Relaxed structures from a DFT study of a vacancy of Si in free-standing monolayer WSi2N4

They can include metastable forms and reference structures, such as a clean host or a free molecule. Learned potentials proposed many of the starting structures, and made any amorphous part.

A slab (N144Si71W36, charge +2, net moment 2 μB), relaxed in r2SCAN+rVV10:
251
Lattice="17.354 0 0 -8.677 15.029 0 0 0 23" pbc="T T F"
N 1.449 0.834 7.967
N 4.337 0.835 7.977
N 7.23 0.835 7.974
N 10.124 0.835 7.975
N 13.017 0.835 7.977
N 15.904 0.834 7.966
N 0 3.345 7.964
N 2.889 3.338 7.98
N 5.782 3.339 7.974
N 8.677 3.339 7.967
N 11.572 3.339 7.973
N 14.465 3.338 7.98
N -1.446 5.845 7.977
N 1.445 5.844 7.978
N 4.336 5.843 7.971
N 7.23 5.844 7.967
N 10.124 5.844 7.968
N 13.017 5.843 7.971
N -2.892 8.349 7.974
N 0 8.349 7.974
N 2.891 8.349 7.973
N 5.784 8.35 7.969
N 11.57 8.35 7.969
N 8.677 8.35 7.965
N -4.339 10.856 7.972
N -1.446 10.855 7.975
N 1.446 10.855 7.976
N 4.338 10.856 7.972
N 7.231 10.856 7.972
N 10.123 10.857 7.973
N -5.785 13.36 7.977
N -2.893 13.36 7.976
N 0 13.359 7.973
N 2.892 13.36 7.975
N 5.785 13.36 7.978
N 8.677 13.363 7.976
Si 0 1.672 8.432
Si 8.677 1.671 8.448
Si 7.23 4.174 8.445
Si 10.123 4.174 8.445
Si 5.783 6.679 8.445
Si 8.677 6.68 8.442
Si 11.571 6.679 8.445
Si -4.338 9.185 8.448
Si 4.338 9.185 8.447
Si 7.231 9.185 8.444
Si 10.123 9.185 8.444
Si 2.89 1.668 8.458
Si 5.783 1.669 8.451
Si 11.571 1.67 8.452
Si 14.463 1.668 8.458
Si -1.443 4.175 8.456
Si 1.443 4.175 8.457
Si 4.335 4.174 8.451
Si 13.018 4.174 8.451
Si -2.892 6.679 8.451
Si 0 6.68 8.456
Si 2.891 6.679 8.451
Si -1.446 9.184 8.452
Si 1.445 9.184 8.452
Si -5.785 11.69 8.452
Si -2.893 11.689 8.451
Si 0 11.69 8.451
Si 2.893 11.689 8.451
Si 5.784 11.69 8.452
Si 8.677 11.692 8.45
Si -7.231 14.197 8.454
Si -4.339 14.195 8.455
Si -1.446 14.194 8.452
Si 1.446 14.194 8.452
Si 4.338 14.195 8.454
Si 7.23 14.197 8.455
N -0.002 1.674 10.165
N 2.897 1.662 10.205
N 5.781 1.667 10.194
N 8.675 1.673 10.19
N 11.574 1.67 10.194
N 14.458 1.659 10.205
N -1.44 4.179 10.2
N 1.441 4.177 10.202
N 4.328 4.174 10.195
N 7.232 4.174 10.188
N 10.123 4.172 10.188
N 13.022 4.175 10.194
N -2.892 6.677 10.194
N -0.002 6.687 10.199
N 2.893 6.679 10.193
N 5.784 6.676 10.187
N 8.675 6.681 10.185
N 11.571 6.679 10.187
N -4.34 9.186 10.19
N -1.444 9.186 10.195
N 1.445 9.183 10.195
N 4.336 9.186 10.19
N 7.233 9.186 10.187
N 10.122 9.183 10.187
N -5.782 11.691 10.195
N -2.893 11.688 10.194
N -0.002 11.692 10.195
N 2.894 11.69 10.194
N 5.783 11.688 10.195
N 8.676 11.696 10.192
N -7.229 14.194 10.199
N -4.337 14.194 10.197
N -1.443 14.194 10.196
N 1.444 14.191 10.195
N 4.333 14.194 10.197
N 7.23 14.198 10.2
W 0.003 0.005 11.45
W 8.677 0.009 11.439
W 4.339 2.503 11.444
W 7.226 2.504 11.435
W 10.127 2.504 11.435
W 13.017 2.503 11.444
W -2.891 5.011 11.443
W 0.001 5.015 11.449
W 2.888 5.014 11.443
W 5.787 5.006 11.433
W 8.677 5.016 11.431
W 11.566 5.007 11.433
W -4.34 7.519 11.434
W -1.449 7.514 11.442
W 1.449 7.513 11.442
W 4.34 7.519 11.434
W 7.227 7.511 11.43
W 10.127 7.511 11.43
W -2.889 10.016 11.439
W 0 10.026 11.441
W 2.889 10.016 11.438
W 5.789 10.016 11.434
W 8.677 10.024 11.433
W 11.564 10.016 11.434
W -7.23 12.524 11.442
W -4.338 12.528 11.442
W -1.452 12.521 11.441
W 1.452 12.522 11.441
W 4.338 12.528 11.441
W 7.228 12.526 11.441
W -5.783 15.027 11.449
W -2.888 15.026 11.442
W 2.888 15.027 11.442
W 5.78 15.024 11.449
W -1.43 2.505 11.454
W 1.426 2.5 11.455
N -0.004 1.674 12.58
N 2.897 1.658 12.687
N 5.789 1.67 12.683
N 8.675 1.676 12.679
N 11.566 1.673 12.682
N 14.459 1.655 12.686
N -1.438 4.179 12.688
N 1.44 4.178 12.688
N 4.335 4.179 12.68
N 7.234 4.177 12.676
N 10.121 4.174 12.675
N 13.015 4.179 12.68
N -2.899 6.681 12.68
N -0.002 6.688 12.688
N 2.9 6.684 12.681
N 5.787 6.677 12.675
N 8.675 6.681 12.673
N 11.568 6.68 12.675
N -4.343 9.185 12.678
N -1.446 9.186 12.684
N 1.447 9.184 12.684
N 4.34 9.184 12.678
N 7.234 9.183 12.675
N 10.12 9.18 12.675
N -5.781 11.683 12.679
N -2.894 11.687 12.685
N -0.002 11.692 12.685
N 2.895 11.689 12.684
N 5.783 11.681 12.679
N 8.676 11.688 12.679
N -7.228 14.199 12.688
N -4.337 14.193 12.689
N -1.442 14.195 12.684
N 1.443 14.192 12.684
N 4.333 14.193 12.689
N 7.228 14.201 12.687
Si 5.786 1.673 14.433
Si 8.677 1.672 14.427
Si 11.568 1.673 14.433
Si 4.33 4.173 14.432
Si 7.231 4.176 14.424
Si 10.124 4.176 14.424
Si 13.024 4.172 14.432
Si -2.895 6.68 14.432
Si 0 6.662 14.446
Si 2.895 6.681 14.432
Si 5.785 6.678 14.423
Si 8.677 6.68 14.421
Si 11.569 6.678 14.423
Si -4.34 9.184 14.426
Si -1.445 9.181 14.434
Si 1.445 9.181 14.433
Si 4.339 9.185 14.426
Si 7.232 9.183 14.422
Si 10.121 9.183 14.423
Si -5.786 11.686 14.431
Si -2.896 11.691 14.434
Si 0 11.69 14.434
Si 2.895 11.691 14.434
Si 5.785 11.685 14.43
Si 8.676 11.695 14.43
Si -4.354 14.203 14.445
Si -1.449 14.195 14.434
Si 1.449 14.195 14.434
Si 4.353 14.203 14.445
Si 2.864 1.664 14.465
Si 14.494 1.661 14.466
Si -1.415 4.151 14.47
Si 1.415 4.153 14.47
Si -7.239 14.221 14.463
Si 7.237 14.224 14.464
N 4.36 0.843 14.901
N 7.237 0.837 14.899
N 10.117 0.837 14.898
N 12.993 0.843 14.9
N 2.903 3.347 14.896
N 5.79 3.346 14.894
N 8.677 3.343 14.896
N 11.564 3.346 14.895
N 14.452 3.346 14.895
N 4.346 5.848 14.896
N 7.233 5.846 14.893
N 10.121 5.846 14.892
N 13.008 5.848 14.896
N -1.466 5.863 14.9
N 1.466 5.864 14.899
N 0 8.349 14.903
N 5.787 8.348 14.892
N 8.677 8.346 14.895
N 11.567 8.348 14.893
N -2.897 8.354 14.897
N 2.897 8.355 14.898
N -4.338 10.848 14.9
N 4.337 10.848 14.899
N 7.232 10.846 14.894
N 10.122 10.846 14.893
N -1.447 10.855 14.902
N 1.446 10.855 14.901
N -5.78 13.335 14.9
N 5.78 13.334 14.898
N 8.676 13.344 14.896
N -2.894 13.36 14.901
N 0 13.36 14.904
N 2.893 13.36 14.902
N 1.576 0.759 15.036
N 15.783 0.76 15.031
N 0.001 3.48 15.024

A slab (N144Si71W36, charge +1, net moment 1 μB), relaxed in r2SCAN+rVV10:
251
Lattice="17.354 0 0 -8.677 15.029 0 0 0 23" pbc="T T F"
N 5.789 3.341 7.947
N 8.677 3.342 7.948
N 11.565 3.341 7.947
N -1.449 5.855 7.935
N 1.448 5.855 7.935
N 4.343 5.853 7.941
N 7.233 5.852 7.949
N 10.121 5.852 7.949
N 13.01 5.853 7.941
N -2.897 8.369 7.943
N 0 8.37 7.939
N 2.896 8.369 7.943
N 4.33 0.843 7.98
N 7.228 0.84 7.962
N 10.125 0.84 7.962
N 13.023 0.843 7.98
N 1.433 0.852 8.03
N 15.921 0.852 8.03
N 0 3.338 7.982
N 2.896 3.342 7.958
N 14.458 3.342 7.958
N 5.789 8.364 7.958
N 8.677 8.362 7.961
N 11.565 8.364 7.958
N -4.348 10.875 7.972
N -1.451 10.875 7.962
N 1.45 10.875 7.962
N 4.348 10.875 7.972
N 7.235 10.872 7.983
N 10.118 10.872 7.983
N -5.8 13.38 8.006
N -2.903 13.375 7.98
N 0 13.373 7.969
N 2.903 13.375 7.98
N 5.799 13.38 8.006
N 8.677 13.377 8.01
Si 5.783 1.676 8.449
Si 8.677 1.674 8.441
Si 11.57 1.676 8.449
Si -1.45 4.183 8.429
Si 1.45 4.183 8.429
Si 4.345 4.181 8.428
Si 7.233 4.18 8.432
Si 10.121 4.18 8.432
Si 13.009 4.181 8.428
Si -2.898 6.695 8.417
Si 0 6.696 8.408
Si 2.897 6.695 8.417
Si 5.788 6.69 8.434
Si 8.677 6.689 8.438
Si 11.565 6.69 8.434
Si -4.344 9.201 8.443
Si -1.449 9.202 8.433
Si 1.449 9.202 8.433
Si 4.343 9.201 8.443
Si 0 11.704 8.45
Si 0 1.689 8.542
Si 2.891 1.68 8.478
Si 14.463 1.68 8.479
Si 7.233 9.198 8.453
Si 10.12 9.198 8.452
Si -5.793 11.706 8.474
Si -2.899 11.705 8.458
Si 2.899 11.705 8.458
Si 5.792 11.706 8.474
Si 8.677 11.705 8.483
Si -7.24 14.213 8.506
Si -4.347 14.208 8.48
Si -1.45 14.204 8.456
Si 1.449 14.204 8.456
Si 4.347 14.208 8.48
Si 7.239 14.213 8.506
N 0 6.707 10.147
N 2.89 1.671 10.215
N 5.784 1.669 10.187
N 8.677 1.669 10.18
N 11.569 1.669 10.187
N 14.463 1.671 10.215
N -1.454 4.189 10.162
N 1.454 4.189 10.162
N 4.357 4.176 10.164
N 7.236 4.178 10.171
N 10.118 4.178 10.171
N 12.996 4.176 10.164
N -2.904 6.706 10.153
N 2.904 6.706 10.153
N 5.791 6.69 10.172
N 8.677 6.689 10.176
N 11.563 6.69 10.172
N -4.343 9.2 10.181
N -1.449 9.2 10.172
N 1.448 9.2 10.173
N 4.343 9.2 10.181
N 7.234 9.197 10.191
N 10.119 9.197 10.191
N -5.793 11.706 10.211
N -2.9 11.701 10.196
N 0 11.699 10.188
N 2.899 11.701 10.196
N 5.793 11.706 10.211
N 8.677 11.711 10.222
N -7.262 14.223 10.249
N -4.355 14.207 10.218
N -1.45 14.197 10.194
N 1.45 14.197 10.194
N 4.355 14.207 10.218
N 7.262 14.223 10.249
N 0 1.705 10.302
W 5.782 0.004 11.445
W 8.677 0.003 11.434
W 11.572 0.004 11.445
W 4.344 2.514 11.436
W 7.232 2.508 11.422
W 10.121 2.508 11.422
W 13.01 2.514 11.436
W 2.923 5.039 11.383
W 5.795 5.016 11.415
W 8.677 5.016 11.417
W 11.558 5.016 11.414
W 14.431 5.039 11.383
W 0 5.056 11.377
W -4.344 7.527 11.417
W -1.451 7.527 11.406
W 1.45 7.527 11.406
W 4.343 7.527 11.417
W 7.232 7.521 11.424
W 10.121 7.521 11.424
W -5.787 10.026 11.438
W -2.894 10.025 11.429
W 0 10.026 11.424
W 2.894 10.025 11.429
W 5.787 10.026 11.439
W 8.677 10.026 11.446
W -1.448 12.528 11.438
W 1.448 12.528 11.438
W 0 0.011 11.54
W 2.876 0.018 11.482
W 14.478 0.018 11.482
W 1.477 2.556 11.489
W 15.876 2.556 11.489
W -7.235 12.538 11.479
W -4.344 12.532 11.454
W 4.343 12.532 11.454
W 7.235 12.537 11.479
N -1.516 4.265 12.588
N 1.515 4.265 12.588
N 0 6.684 12.643
N 2.913 1.696 12.707
N 5.797 1.68 12.671
N 8.677 1.677 12.667
N 11.557 1.68 12.671
N 14.44 1.696 12.707
N 4.35 4.192 12.656
N 7.235 4.18 12.661
N 10.118 4.18 12.661
N 13.004 4.192 12.656
N -2.896 6.684 12.652
N 2.896 6.684 12.652
N 5.786 6.682 12.662
N 8.677 6.681 12.666
N 11.568 6.682 12.662
N -4.336 9.18 12.673
N -1.444 9.181 12.665
N 1.444 9.181 12.665
N 4.335 9.18 12.673
N 7.23 9.18 12.679
N 10.123 9.18 12.679
N -5.781 11.679 12.693
N -2.891 11.686 12.683
N 0 11.686 12.677
N 2.89 11.686 12.683
N 5.78 11.679 12.693
N 8.677 11.683 12.707
N -7.235 14.196 12.74
N -4.34 14.201 12.702
N -1.444 14.195 12.682
N 1.444 14.195 12.682
N 4.339 14.201 12.702
N 7.235 14.196 12.74
N 0 2.278 12.979
N 0 3.074 14.218
Si -1.472 4.072 14.294
Si 1.472 4.072 14.294
Si 5.797 1.659 14.419
Si 8.677 1.664 14.411
Si 11.556 1.659 14.419
Si 4.338 4.153 14.405
Si 7.232 4.171 14.405
Si 10.122 4.171 14.405
Si 13.015 4.153 14.405
Si -2.877 6.63 14.4
Si 0 6.617 14.387
Si 2.877 6.63 14.401
Si 5.78 6.668 14.405
Si 8.677 6.674 14.408
Si 11.574 6.668 14.405
Si -4.327 9.157 14.417
Si -1.44 9.153 14.409
Si 1.44 9.153 14.409
Si 4.326 9.157 14.417
Si 7.229 9.177 14.424
Si 10.125 9.177 14.424
Si -5.778 11.671 14.446
Si -2.89 11.673 14.43
Si 0 11.671 14.422
Si 2.89 11.673 14.43
Si 5.777 11.671 14.446
Si -1.448 14.182 14.428
Si 1.447 14.182 14.428
Si 2.862 1.595 14.51
Si 14.492 1.596 14.51
Si 8.677 11.7 14.461
Si -4.353 14.187 14.464
Si 4.353 14.187 14.464
Si -7.229 14.249 14.551
Si 7.228 14.249 14.551
N 4.4 0.827 14.912
N 7.246 0.827 14.894
N 10.107 0.827 14.894
N 12.953 0.827 14.912
N 2.903 3.324 14.873
N 5.794 3.337 14.883
N 8.677 3.338 14.885
N 11.559 3.337 14.883
N 14.451 3.324 14.873
N -1.428 5.75 14.857
N 1.427 5.75 14.857
N 4.337 5.828 14.881
N 7.23 5.839 14.884
N 10.123 5.839 14.884
N 13.017 5.828 14.881
N -2.878 8.304 14.885
N 0 8.296 14.877
N 2.878 8.304 14.885
N 5.78 8.332 14.893
N 8.677 8.336 14.896
N 11.574 8.332 14.892
N -4.324 10.817 14.903
N -1.441 10.823 14.895
N 1.441 10.823 14.895
N 4.323 10.817 14.903
N 7.228 10.831 14.912
N 10.125 10.831 14.911
N -5.762 13.302 14.926
N -2.883 13.339 14.907
N 0 13.34 14.901
N 2.882 13.339 14.907
N 5.761 13.302 14.927
N 8.677 13.337 14.946
N 1.598 0.752 15.065
N 15.756 0.752 15.065

A slab (N144Si71W36, charge +1, net moment 3 μB), relaxed in r2SCAN+rVV10:
251
Lattice="17.354 0 0 -8.677 15.029 0 0 0 23" pbc="T T F"
N 5.789 3.341 7.946
N 8.677 3.342 7.949
N 11.565 3.341 7.946
N -1.449 5.855 7.934
N 1.448 5.855 7.934
N 4.343 5.853 7.942
N 7.233 5.851 7.948
N 10.121 5.851 7.948
N 13.01 5.853 7.942
N -2.897 8.369 7.942
N 0 8.371 7.939
N 2.897 8.369 7.942
N 4.33 0.843 7.981
N 7.228 0.84 7.961
N 10.125 0.84 7.961
N 13.023 0.843 7.981
N 1.434 0.852 8.026
N 15.92 0.852 8.026
N 0 3.339 7.979
N 2.896 3.342 7.957
N 14.458 3.342 7.957
N 5.789 8.363 7.956
N 8.677 8.362 7.962
N 11.565 8.363 7.956
N -4.348 10.875 7.973
N -1.451 10.875 7.96
N 1.45 10.875 7.96
N 4.348 10.875 7.973
N 7.235 10.871 7.981
N 10.119 10.871 7.981
N -5.799 13.38 8.004
N -2.903 13.375 7.979
N 0 13.373 7.968
N 2.903 13.375 7.979
N 5.799 13.38 8.004
N 8.677 13.377 8.009
Si 5.784 1.676 8.448
Si 8.677 1.674 8.441
Si 11.57 1.676 8.448
Si -1.45 4.184 8.427
Si 1.45 4.184 8.427
Si 4.345 4.18 8.427
Si 7.233 4.18 8.432
Si 10.121 4.18 8.432
Si 13.009 4.18 8.427
Si -2.897 6.695 8.416
Si 0 6.696 8.408
Si 2.897 6.695 8.416
Si 5.789 6.69 8.434
Si 8.677 6.688 8.437
Si 11.565 6.69 8.434
Si -4.344 9.2 8.442
Si -1.449 9.202 8.432
Si 1.449 9.202 8.432
Si 4.344 9.2 8.442
Si 0 11.704 8.448
Si 0 1.689 8.535
Si 2.891 1.681 8.476
Si 14.463 1.681 8.476
Si 7.233 9.197 8.452
Si 10.121 9.197 8.452
Si -5.793 11.706 8.473
Si -2.898 11.705 8.456
Si 2.898 11.705 8.456
Si 5.792 11.706 8.473
Si 8.677 11.704 8.479
Si -7.239 14.213 8.503
Si -4.347 14.208 8.478
Si -1.449 14.204 8.455
Si 1.449 14.204 8.455
Si 4.347 14.208 8.478
Si 7.239 14.213 8.503
N 0 6.705 10.146
N 2.888 1.672 10.213
N 5.786 1.671 10.186
N 8.677 1.666 10.179
N 11.568 1.671 10.186
N 14.466 1.672 10.214
N -1.456 4.19 10.161
N 1.456 4.19 10.161
N 4.357 4.172 10.163
N 7.234 4.178 10.17
N 10.12 4.178 10.17
N 12.996 4.172 10.163
N -2.902 6.706 10.152
N 2.902 6.706 10.152
N 5.793 6.691 10.171
N 8.677 6.686 10.175
N 11.561 6.691 10.171
N -4.344 9.197 10.18
N -1.451 9.201 10.171
N 1.451 9.201 10.171
N 4.344 9.197 10.18
N 7.232 9.198 10.189
N 10.122 9.198 10.189
N -5.797 11.708 10.21
N -2.897 11.702 10.194
N 0 11.696 10.186
N 2.897 11.702 10.194
N 5.797 11.708 10.21
N 8.677 11.707 10.218
N -7.259 14.224 10.246
N -4.354 14.203 10.217
N -1.452 14.199 10.193
N 1.452 14.199 10.193
N 4.354 14.203 10.217
N 7.259 14.224 10.246
N 0 1.703 10.294
W 5.78 0.004 11.446
W 8.677 0.001 11.436
W 11.574 0.004 11.446
W 4.347 2.511 11.437
W 7.234 2.51 11.424
W 10.12 2.51 11.424
W 13.007 2.511 11.437
W 2.923 5.04 11.384
W 5.793 5.016 11.417
W 8.677 5.013 11.419
W 11.561 5.016 11.417
W 14.431 5.04 11.384
W 0 5.055 11.378
W -4.344 7.525 11.418
W -1.449 7.528 11.408
W 1.449 7.528 11.408
W 4.344 7.525 11.418
W 7.234 7.521 11.426
W 10.12 7.521 11.426
W -5.786 10.027 11.44
W -2.897 10.026 11.43
W 0 10.024 11.425
W 2.896 10.026 11.43
W 5.786 10.027 11.44
W 8.677 10.024 11.447
W -1.447 12.529 11.439
W 1.447 12.529 11.439
W 0 0.011 11.537
W 2.877 0.022 11.482
W 14.477 0.022 11.482
W -1.473 2.556 11.489
W 1.473 2.556 11.489
W -7.239 12.537 11.479
W -4.342 12.53 11.455
W 4.342 12.53 11.455
W 7.239 12.537 11.479
N -1.518 4.266 12.592
N 1.518 4.266 12.592
N 0 6.683 12.647
N 2.905 1.694 12.713
N 5.797 1.682 12.677
N 8.677 1.673 12.672
N 11.556 1.682 12.677
N 14.448 1.694 12.713
N 4.349 4.188 12.661
N 7.233 4.181 12.667
N 10.12 4.181 12.667
N 13.005 4.188 12.661
N -2.894 6.684 12.656
N 2.894 6.684 12.656
N 5.788 6.682 12.667
N 8.677 6.678 12.671
N 11.566 6.682 12.667
N -4.336 9.178 12.677
N -1.447 9.182 12.669
N 1.447 9.182 12.669
N 4.336 9.178 12.677
N 7.228 9.181 12.683
N 10.126 9.181 12.683
N -5.785 11.682 12.697
N -2.889 11.688 12.688
N 0 11.684 12.681
N 2.888 11.688 12.688
N 5.785 11.682 12.698
N 8.677 11.681 12.713
N -7.232 14.203 12.743
N -4.339 14.197 12.706
N -1.447 14.196 12.687
N 1.447 14.196 12.687
N 4.338 14.197 12.706
N 7.232 14.203 12.743
N 0 2.277 12.985
N 0 3.079 14.227
Si -1.471 4.077 14.298
Si 1.471 4.077 14.298
Si 5.797 1.66 14.423
Si 8.677 1.663 14.416
Si 11.557 1.66 14.424
Si 4.338 4.154 14.409
Si 7.232 4.171 14.409
Si 10.122 4.171 14.409
Si 13.016 4.154 14.409
Si -2.877 6.632 14.403
Si 0 6.619 14.39
Si 2.877 6.632 14.403
Si 5.78 6.668 14.409
Si 8.677 6.673 14.413
Si 11.574 6.668 14.409
Si -4.327 9.156 14.42
Si -1.441 9.154 14.412
Si 1.44 9.154 14.412
Si 4.327 9.156 14.42
Si 7.229 9.175 14.427
Si 10.125 9.175 14.427
Si -5.778 11.669 14.448
Si -2.889 11.672 14.433
Si 0 11.67 14.425
Si 2.889 11.672 14.433
Si 5.778 11.669 14.448
Si -1.447 14.183 14.432
Si 1.447 14.183 14.432
Si 2.867 1.602 14.505
Si 14.487 1.602 14.505
Si 8.677 11.694 14.464
Si -7.228 14.237 14.545
Si -4.351 14.186 14.464
Si 4.35 14.186 14.464
Si 7.228 14.237 14.545
N 4.396 0.827 14.915
N 7.245 0.827 14.9
N 10.109 0.827 14.9
N 12.958 0.827 14.915
N 2.901 3.324 14.878
N 5.793 3.337 14.889
N 8.677 3.337 14.889
N 11.561 3.337 14.889
N 14.453 3.324 14.878
N -1.428 5.752 14.862
N 1.427 5.752 14.861
N 4.336 5.828 14.884
N 7.23 5.839 14.89
N 10.124 5.839 14.89
N 13.018 5.828 14.884
N -2.878 8.305 14.889
N 0 8.297 14.881
N 2.878 8.305 14.889
N 5.779 8.332 14.898
N 8.677 8.336 14.9
N 11.574 8.332 14.898
N -4.324 10.818 14.906
N -1.441 10.823 14.9
N 1.441 10.823 14.9
N 4.324 10.818 14.906
N 7.228 10.831 14.917
N 10.126 10.831 14.917
N -5.763 13.304 14.93
N -2.883 13.339 14.911
N 0 13.341 14.904
N 2.883 13.339 14.911
N 5.763 13.304 14.93
N 8.677 13.334 14.947
N 1.598 0.747 15.066
N 15.756 0.747 15.066

A slab (N144Si71W36, charge +1, net moment 1 μB), relaxed in r2SCAN+rVV10:
251
Lattice="17.354 0 0 -8.677 15.029 0 0 0 23" pbc="T T F"
N 1.449 0.832 7.937
N 4.337 0.834 7.948
N 7.23 0.833 7.94
N 10.124 0.833 7.94
N 13.017 0.834 7.948
N 15.904 0.832 7.936
N 0 3.342 7.94
N 2.889 3.337 7.949
N 5.782 3.339 7.94
N 8.677 3.339 7.936
N 11.572 3.339 7.94
N 14.465 3.337 7.949
N -1.445 5.842 7.949
N 1.445 5.842 7.949
N 4.336 5.843 7.943
N 7.23 5.845 7.933
N 10.124 5.845 7.934
N 13.017 5.843 7.943
N -2.892 8.348 7.943
N 0 8.347 7.946
N 2.891 8.348 7.943
N 5.784 8.35 7.937
N 11.57 8.35 7.937
N 8.677 8.351 7.936
N -4.339 10.855 7.944
N -1.446 10.853 7.943
N 1.446 10.853 7.943
N 4.339 10.855 7.944
N 7.231 10.857 7.943
N 10.122 10.857 7.943
N -5.785 13.36 7.948
N -2.893 13.358 7.944
N 0 13.358 7.944
N 2.893 13.358 7.944
N 5.785 13.36 7.948
N 8.677 13.363 7.952
Si 0 1.668 8.414
Si 2.89 1.667 8.435
Si 5.783 1.669 8.427
Si 8.677 1.668 8.422
Si 11.57 1.669 8.426
Si 14.464 1.667 8.435
Si -1.444 4.172 8.437
Si 1.444 4.172 8.437
Si 4.335 4.172 8.428
Si 7.23 4.174 8.419
Si 10.124 4.174 8.419
Si 13.018 4.172 8.428
Si -2.891 6.678 8.43
Si 0 6.677 8.434
Si 2.891 6.678 8.43
Si 5.784 6.679 8.421
Si 8.677 6.68 8.417
Si 11.57 6.679 8.421
Si -4.338 9.184 8.425
Si -1.446 9.183 8.429
Si 1.446 9.183 8.429
Si 4.338 9.184 8.425
Si 7.231 9.186 8.422
Si 10.123 9.186 8.422
Si -5.785 11.691 8.431
Si -2.892 11.689 8.429
Si 0 11.688 8.428
Si 2.892 11.689 8.429
Si 5.785 11.691 8.43
Si 8.677 11.693 8.431
Si -7.23 14.196 8.438
Si -4.339 14.193 8.434
Si -1.447 14.193 8.428
Si 1.447 14.193 8.428
Si 4.339 14.193 8.433
Si 7.23 14.196 8.438
N 0 1.664 10.142
N 2.89 1.666 10.175
N 5.786 1.669 10.164
N 8.677 1.666 10.16
N 11.567 1.67 10.164
N 14.464 1.666 10.175
N -1.445 4.178 10.178
N 1.445 4.177 10.178
N 4.332 4.17 10.167
N 7.228 4.177 10.157
N 10.126 4.177 10.157
N 13.021 4.17 10.167
N -2.889 6.678 10.168
N 0 6.678 10.172
N 2.888 6.678 10.168
N 5.785 6.681 10.159
N 8.677 6.679 10.156
N 11.569 6.681 10.159
N -4.338 9.182 10.163
N -1.447 9.185 10.168
N 1.447 9.185 10.168
N 4.337 9.181 10.163
N 7.229 9.187 10.16
N 10.125 9.187 10.16
N -5.786 11.692 10.169
N -2.889 11.689 10.168
N 0 11.685 10.168
N 2.889 11.689 10.168
N 5.786 11.692 10.169
N 8.677 11.694 10.169
N -7.221 14.197 10.178
N -4.335 14.188 10.172
N -1.448 14.193 10.166
N 1.448 14.193 10.166
N 4.335 14.188 10.171
N 7.221 14.197 10.178
W 0 0.01 11.433
W 2.897 -0.001 11.426
W 5.783 0 11.414
W 8.677 -0.001 11.41
W 11.57 0 11.414
W 14.456 -0.001 11.426
W -1.437 2.495 11.429
W 1.436 2.495 11.429
W 4.34 2.499 11.414
W 7.233 2.507 11.404
W 10.121 2.507 11.404
W 13.014 2.499 11.414
W -2.89 5.01 11.419
W 0 5.009 11.424
W 2.89 5.01 11.419
W 5.782 5.01 11.405
W 8.677 5.01 11.401
W 11.572 5.01 11.405
W -1.445 7.515 11.416
W 1.445 7.515 11.416
W 4.339 7.512 11.408
W 7.233 7.516 11.403
W 10.121 7.516 11.403
W 13.015 7.512 11.408
W -5.783 10.02 11.408
W -2.895 10.018 11.413
W 0 10.016 11.415
W 2.895 10.018 11.413
W 5.783 10.02 11.408
W 8.677 10.021 11.408
W -7.23 12.528 11.42
W -4.336 12.522 11.417
W -1.444 12.524 11.414
W 1.444 12.524 11.414
W 4.336 12.522 11.417
W 7.23 12.528 11.42
N 0 1.659 12.557
N 5.796 1.676 12.65
N 8.677 1.672 12.648
N 11.558 1.676 12.65
N 7.231 4.179 12.646
N 10.122 4.179 12.646
N 5.789 6.681 12.649
N 8.677 6.678 12.646
N 11.565 6.681 12.649
N 7.23 9.183 12.649
N 10.124 9.183 12.649
N 2.896 1.668 12.661
N 14.458 1.668 12.661
N -1.439 4.176 12.668
N 1.439 4.175 12.668
N 4.342 4.173 12.652
N 13.011 4.173 12.652
N -2.895 6.684 12.657
N 0 6.68 12.663
N 2.894 6.684 12.657
N -4.341 9.18 12.653
N -1.449 9.185 12.66
N 1.449 9.185 12.66
N 4.34 9.18 12.653
N -5.786 11.683 12.654
N -2.889 11.688 12.659
N 0 11.686 12.659
N 2.888 11.688 12.659
N 5.785 11.683 12.654
N 8.677 11.687 12.656
N -7.219 14.196 12.665
N -4.332 14.189 12.663
N -1.446 14.195 12.657
N 1.446 14.195 12.657
N 4.332 14.188 12.663
N 7.218 14.197 12.665
Si 5.789 1.67 14.399
Si 8.677 1.671 14.393
Si 11.565 1.67 14.399
Si -1.45 4.156 14.43
Si 1.45 4.156 14.43
Si 4.337 4.166 14.401
Si 7.231 4.177 14.391
Si 10.122 4.177 14.391
Si 13.017 4.166 14.401
Si -2.899 6.68 14.404
Si 0 6.663 14.413
Si 2.898 6.68 14.404
Si 5.787 6.68 14.393
Si 8.677 6.682 14.39
Si 11.567 6.68 14.393
Si -4.341 9.185 14.398
Si -1.447 9.182 14.405
Si 1.446 9.182 14.405
Si 4.34 9.185 14.398
Si 7.233 9.19 14.395
Si 10.121 9.19 14.395
Si -5.788 11.694 14.405
Si -2.896 11.693 14.406
Si 0 11.689 14.405
Si 2.896 11.693 14.406
Si 5.788 11.694 14.405
Si 8.677 11.715 14.409
Si -4.358 14.205 14.423
Si -1.45 14.195 14.404
Si 1.45 14.195 14.404
Si 4.358 14.205 14.423
Si 2.847 1.638 14.455
Si 14.506 1.638 14.454
Si -7.239 14.267 14.464
Si 7.239 14.266 14.463
N 4.377 0.844 14.873
N 7.241 0.837 14.872
N 10.113 0.837 14.872
N 12.976 0.844 14.873
N 2.912 3.344 14.875
N 5.796 3.345 14.869
N 8.677 3.343 14.866
N 11.558 3.345 14.869
N 14.442 3.344 14.875
N 4.348 5.846 14.87
N 7.234 5.847 14.869
N 10.119 5.847 14.869
N 13.006 5.846 14.87
N -1.464 5.859 14.879
N 1.464 5.859 14.879
N 0 8.347 14.879
N 5.788 8.349 14.871
N 8.677 8.348 14.869
N 11.566 8.349 14.871
N -2.897 8.353 14.878
N 2.897 8.353 14.878
N -4.338 10.847 14.874
N 4.337 10.847 14.874
N 7.233 10.85 14.872
N 10.12 10.85 14.872
N -1.446 10.853 14.881
N 1.446 10.853 14.881
N -5.778 13.333 14.877
N 5.778 13.333 14.876
N -2.892 13.359 14.879
N 0 13.359 14.877
N 2.891 13.359 14.879
N 8.677 13.357 14.876
N 1.565 0.783 14.992
N 15.789 0.783 14.991
N 0 3.543 15.067
